Relaxed structures: Fm-3m SrO(100) on Cmce LaOS(110)

10 cells of SrO(100) on 3 of LaOS(110), with [011] along [1-10]; the film is strained by −0.7% and −2.4% in the plane and +1.0% along its normal. The learned potential PET-MAD placed the film on the substrate, for up to three pairs of terminations. DFT then relaxed up to 6 Å on each side of the interface, with the rest of the substrate held and the rest of the film rigid, and the same atoms of each slab alone.

The interface (42 La, 112 O, 42 S and 70 Sr atoms), relaxed in r2SCAN+rVV10:
266
Lattice="0 7.23 0 -17.7677 0 0 0 0 50.4" pbc="T T F"
S -13.94 0.259 7.3
S -8.017 0.259 7.3
S -2.094 0.259 7.3
La -17.758 5.305 7.638
La -11.835 5.305 7.638
La -5.913 5.305 7.638
O -13.222 3.823 8.295
O -7.3 3.823 8.295
O -1.377 3.823 8.295
O -16.412 3.751 8.362
O -10.489 3.751 8.362
O -4.566 3.751 8.362
S -15.444 7.078 8.727
S -9.521 7.078 8.727
S -3.599 7.078 8.727
La -11.883 2.023 9.065
La -5.96 2.023 9.065
La -0.038 2.023 9.065
La -14.814 4.139 9.976
La -8.891 4.139 9.976
La -2.968 4.139 9.976
S -12.557 6.43 10.229
S -6.635 6.43 10.229
S -0.712 6.43 10.229
O -16.298 2.421 10.923
O -10.376 2.421 10.923
O -4.453 2.421 10.923
O -13.331 2.459 10.853
O -7.408 2.459 10.853
O -1.486 2.459 10.853
S -16.988 5.774 11.566
S -11.066 5.774 11.566
S -5.143 5.774 11.566
La -14.816 0.781 11.751
La -8.893 0.781 11.751
La -2.97 0.781 11.751
La -11.845 2.924 12.708
La -5.923 2.924 12.708
La 0 2.924 12.708
S -14.066 5.163 12.903
S -8.143 5.163 12.903
S -2.221 5.163 12.903
O -13.326 1.258 13.548
O -7.403 1.258 13.548
O -1.481 1.258 13.548
O -16.287 1.231 13.607
O -10.364 1.231 13.607
O -4.442 1.231 13.607
S -15.547 4.556 14.252
S -9.624 4.556 14.252
S -3.702 4.556 14.252
La -11.845 6.795 14.447
La -5.923 6.795 14.447
La 0 6.795 14.447
La -14.806 1.709 15.411
La -8.884 1.709 15.411
La -2.961 1.709 15.411
S -12.586 3.948 15.606
S -6.663 3.948 15.606
S -0.741 3.948 15.606
O -16.287 0.016 16.31
O -13.326 0.043 16.251
O -10.364 0.016 16.31
O -7.403 0.043 16.251
O -4.442 0.016 16.31
O -1.481 0.043 16.251
S -17.027 3.342 16.955
S -11.104 3.342 16.955
S -5.182 3.342 16.955
La -14.806 5.58 17.151
La -8.884 5.58 17.151
La -2.961 5.58 17.151
La -11.845 0.494 18.114
La -5.923 0.494 18.114
La 0 0.494 18.114
S -14.066 2.733 18.31
S -8.143 2.733 18.31
S -2.221 2.733 18.31
O -16.287 6.032 19.014
O -10.364 6.032 19.014
O -4.442 6.032 19.014
O -13.326 6.058 18.955
O -7.403 6.058 18.955
O -1.481 6.058 18.955
S -15.547 2.127 19.659
S -9.624 2.127 19.659
S -3.702 2.127 19.659
La -11.845 4.365 19.854
La -5.923 4.365 19.854
La 0 4.365 19.854
La -14.802 6.519 20.794
La -8.884 6.513 20.804
La -2.955 6.489 20.823
S -12.605 1.534 21.007
S -6.699 1.547 21.029
S -0.795 1.544 21.003
O -13.328 4.855 21.649
O -16.292 4.812 21.694
O -10.396 4.835 21.73
O -7.424 4.837 21.666
O -1.488 4.828 21.674
O -4.454 4.783 21.755
S -5.166 0.819 22.261
S -17.045 0.873 22.283
S -11.086 0.899 22.309
La -14.796 3.189 22.572
La -8.955 3.201 22.686
La -2.949 3.178 22.735
La -17.755 5.258 23.483
La -11.857 5.304 23.506
La -5.962 5.254 23.499
S -14.09 0.29 23.666
S -8.287 0.278 23.688
S -2.174 0.219 23.847
O -4.559 3.52 24.443
O -16.27 3.563 24.372
O -10.545 3.568 24.393
O -7.414 3.638 24.433
O -1.331 3.62 24.409
O -13.337 3.683 24.382
La -6.01 1.884 24.894
S -15.594 6.78 24.932
S -3.855 6.829 24.924
La -17.635 1.959 25.012
La -11.977 1.997 25.033
S -9.606 6.735 25.145
Sr -14.923 4.169 26.559
Sr -8.053 4.025 27.002
O -13.043 2.072 27.141
Sr -4.188 4.054 27.096
O -16.865 2.097 27.202
O -6.115 2.076 27.18
O -6.124 5.733 27.465
Sr -7.969 0.26 27.569
Sr -14.935 0.35 27.578
O -9.726 2.149 27.645
Sr -0.812 3.988 27.615
O -16.771 5.736 27.588
O -13.193 5.752 27.611
Sr -0.851 0.21 27.711
Sr -4.264 0.297 27.695
O -2.501 2.12 27.669
Sr -11.414 3.992 27.691
Sr -11.349 0.209 27.762
O -2.532 5.705 27.822
O -9.682 5.665 27.858
O -14.979 0.347 30.098
O -7.864 0.319 30.083
O -0.74 0.308 30.136
Sr -16.741 2.147 30.145
Sr -9.611 2.148 30.147
Sr -6.109 2.16 30.113
O -0.738 3.913 30.13
Sr -16.706 5.686 30.112
Sr -13.263 5.689 30.147
Sr -6.112 5.665 30.058
O -11.457 0.311 30.173
O -4.345 0.317 30.16
Sr -13.225 2.142 30.195
Sr -2.572 2.151 30.159
O -11.466 3.91 30.155
O -7.856 3.899 30.239
O -4.346 3.905 30.186
Sr -9.599 5.693 30.244
Sr -2.583 5.692 30.234
O -14.977 3.874 30.289
Sr -14.984 0.303 32.752
Sr -11.431 0.303 32.752
Sr -7.877 0.303 32.752
Sr -4.324 0.303 32.752
Sr -0.77 0.303 32.752
O -16.761 2.111 32.752
O -13.207 2.111 32.752
O -9.654 2.111 32.752
O -6.1 2.111 32.752
O -2.547 2.111 32.752
Sr -14.984 3.918 32.752
Sr -11.431 3.918 32.752
Sr -7.877 3.918 32.752
Sr -4.324 3.918 32.752
Sr -0.77 3.918 32.752
O -16.761 5.726 32.752
O -13.207 5.726 32.752
O -9.654 5.726 32.752
O -6.1 5.726 32.752
O -2.547 5.726 32.752
O -14.984 0.303 35.353
O -11.431 0.303 35.353
O -7.877 0.303 35.353
O -4.324 0.303 35.353
O -0.77 0.303 35.353
Sr -16.761 2.111 35.353
Sr -13.207 2.111 35.353
Sr -9.654 2.111 35.353
Sr -6.1 2.111 35.353
Sr -2.547 2.111 35.353
O -14.984 3.918 35.353
O -11.431 3.918 35.353
O -7.877 3.918 35.353
O -4.324 3.918 35.353
O -0.77 3.918 35.353
Sr -16.761 5.726 35.353
Sr -13.207 5.726 35.353
Sr -9.654 5.726 35.353
Sr -6.1 5.726 35.353
Sr -2.547 5.726 35.353
Sr -14.984 0.303 37.954
Sr -11.431 0.303 37.954
Sr -7.877 0.303 37.954
Sr -4.324 0.303 37.954
Sr -0.77 0.303 37.954
O -16.761 2.111 37.954
O -13.207 2.111 37.954
O -9.654 2.111 37.954
O -6.1 2.111 37.954
O -2.547 2.111 37.954
Sr -14.984 3.918 37.954
Sr -11.431 3.918 37.954
Sr -7.877 3.918 37.954
Sr -4.324 3.918 37.954
Sr -0.77 3.918 37.954
O -16.761 5.726 37.954
O -13.207 5.726 37.954
O -9.654 5.726 37.954
O -6.1 5.726 37.954
O -2.547 5.726 37.954
O -14.985 0.305 40.55
O -11.431 0.305 40.55
O -7.878 0.305 40.55
O -4.324 0.305 40.55
O -0.771 0.305 40.55
Sr -16.761 2.112 40.555
Sr -13.207 2.112 40.555
Sr -9.654 2.112 40.555
Sr -6.1 2.112 40.555
Sr -2.546 2.112 40.555
O -14.985 3.92 40.55
O -11.431 3.92 40.55
O -7.878 3.92 40.55
O -4.324 3.92 40.55
O -0.771 3.92 40.55
Sr -16.761 5.727 40.555
Sr -13.207 5.727 40.555
Sr -9.654 5.727 40.555
Sr -6.1 5.727 40.555
Sr -2.546 5.727 40.555
Sr -14.984 0.303 43.132
Sr -11.431 0.303 43.132
Sr -7.877 0.303 43.132
Sr -4.324 0.303 43.132
Sr -0.77 0.303 43.132
O -16.762 2.107 43.053
O -13.208 2.107 43.053
O -9.655 2.107 43.053
O -6.101 2.107 43.053
O -2.548 2.107 43.053
Sr -14.984 3.918 43.132
Sr -11.431 3.918 43.132
Sr -7.877 3.918 43.132
Sr -4.324 3.918 43.132
Sr -0.77 3.918 43.132
O -16.762 5.722 43.053
O -13.208 5.722 43.053
O -9.655 5.722 43.053
O -6.101 5.722 43.053
O -2.548 5.722 43.053

The strained slab of Fm-3m SrO(100) alone (70 O and 70 Sr atoms), relaxed in r2SCAN+rVV10:
140
Lattice="0 7.23 0 -17.7677 0 0 0 0 28.8" pbc="T T F"
Sr -14.984 0.294 6.64
Sr -11.431 0.294 6.64
Sr -7.877 0.294 6.64
Sr -4.324 0.294 6.64
Sr -0.77 0.294 6.64
Sr -14.984 3.909 6.64
Sr -11.431 3.909 6.64
Sr -7.877 3.909 6.64
Sr -4.324 3.909 6.64
Sr -0.77 3.909 6.64
O -16.761 2.1 6.703
O -13.208 2.1 6.703
O -9.654 2.1 6.703
O -6.101 2.1 6.703
O -2.547 2.1 6.703
O -16.761 5.715 6.703
O -13.208 5.715 6.703
O -9.654 5.715 6.703
O -6.101 5.715 6.703
O -2.547 5.715 6.703
O -14.984 0.294 9.183
O -11.431 0.294 9.183
O -7.877 0.294 9.183
O -4.324 0.294 9.183
O -0.77 0.294 9.183
Sr -16.761 2.102 9.21
Sr -13.207 2.102 9.21
Sr -9.654 2.102 9.21
Sr -6.1 2.102 9.21
Sr -2.547 2.102 9.21
O -14.984 3.909 9.183
O -11.431 3.909 9.183
O -7.877 3.909 9.183
O -4.324 3.909 9.183
O -0.77 3.909 9.183
Sr -16.761 5.717 9.21
Sr -13.207 5.717 9.21
Sr -9.654 5.717 9.21
Sr -6.1 5.717 9.21
Sr -2.547 5.717 9.21
Sr -14.984 0.294 11.799
Sr -11.43 0.294 11.799
Sr -7.877 0.294 11.799
Sr -4.323 0.294 11.799
Sr -0.769 0.294 11.799
O -16.761 2.102 11.799
O -13.207 2.102 11.799
O -9.653 2.102 11.799
O -6.1 2.102 11.799
O -2.546 2.102 11.799
Sr -14.984 3.909 11.799
Sr -11.43 3.909 11.799
Sr -7.877 3.909 11.799
Sr -4.323 3.909 11.799
Sr -0.769 3.909 11.799
O -16.761 5.717 11.799
O -13.207 5.717 11.799
O -9.653 5.717 11.799
O -6.1 5.717 11.799
O -2.546 5.717 11.799
O -14.984 0.294 14.4
O -11.43 0.294 14.4
O -7.877 0.294 14.4
O -4.323 0.294 14.4
O -0.769 0.294 14.4
Sr -16.761 2.102 14.4
Sr -13.207 2.102 14.4
Sr -9.653 2.102 14.4
Sr -6.1 2.102 14.4
Sr -2.546 2.102 14.4
O -14.984 3.909 14.4
O -11.43 3.909 14.4
O -7.877 3.909 14.4
O -4.323 3.909 14.4
O -0.769 3.909 14.4
Sr -16.761 5.717 14.4
Sr -13.207 5.717 14.4
Sr -9.653 5.717 14.4
Sr -6.1 5.717 14.4
Sr -2.546 5.717 14.4
Sr -14.984 0.294 17.001
Sr -11.43 0.294 17.001
Sr -7.877 0.294 17.001
Sr -4.323 0.294 17.001
Sr -0.769 0.294 17.001
O -16.761 2.102 17.001
O -13.207 2.102 17.001
O -9.653 2.102 17.001
O -6.1 2.102 17.001
O -2.546 2.102 17.001
Sr -14.984 3.909 17.001
Sr -11.43 3.909 17.001
Sr -7.877 3.909 17.001
Sr -4.323 3.909 17.001
Sr -0.769 3.909 17.001
O -16.761 5.717 17.001
O -13.207 5.717 17.001
O -9.653 5.717 17.001
O -6.1 5.717 17.001
O -2.546 5.717 17.001
O -14.984 0.296 19.597
O -11.431 0.296 19.597
O -7.877 0.296 19.597
O -4.324 0.296 19.597
O -0.77 0.296 19.597
Sr -16.76 2.103 19.602
Sr -13.207 2.103 19.602
Sr -9.653 2.103 19.602
Sr -6.099 2.103 19.602
Sr -2.546 2.103 19.602
O -14.984 3.911 19.597
O -11.431 3.911 19.597
O -7.877 3.911 19.597
O -4.324 3.911 19.597
O -0.77 3.911 19.597
Sr -16.76 5.718 19.602
Sr -13.207 5.718 19.602
Sr -9.653 5.718 19.602
Sr -6.099 5.718 19.602
Sr -2.546 5.718 19.602
O -16.761 2.098 22.099
O -13.208 2.098 22.099
O -9.654 2.098 22.099
O -6.101 2.098 22.099
O -2.547 2.098 22.099
O -16.761 5.713 22.099
O -13.208 5.713 22.099
O -9.654 5.713 22.099
O -6.101 5.713 22.099
O -2.547 5.713 22.099
Sr -14.984 0.294 22.179
Sr -11.43 0.294 22.179
Sr -7.877 0.294 22.179
Sr -4.323 0.294 22.179
Sr -0.769 0.294 22.179
Sr -14.984 3.909 22.179
Sr -11.43 3.909 22.179
Sr -7.877 3.909 22.179
Sr -4.323 3.909 22.179
Sr -0.769 3.909 22.179
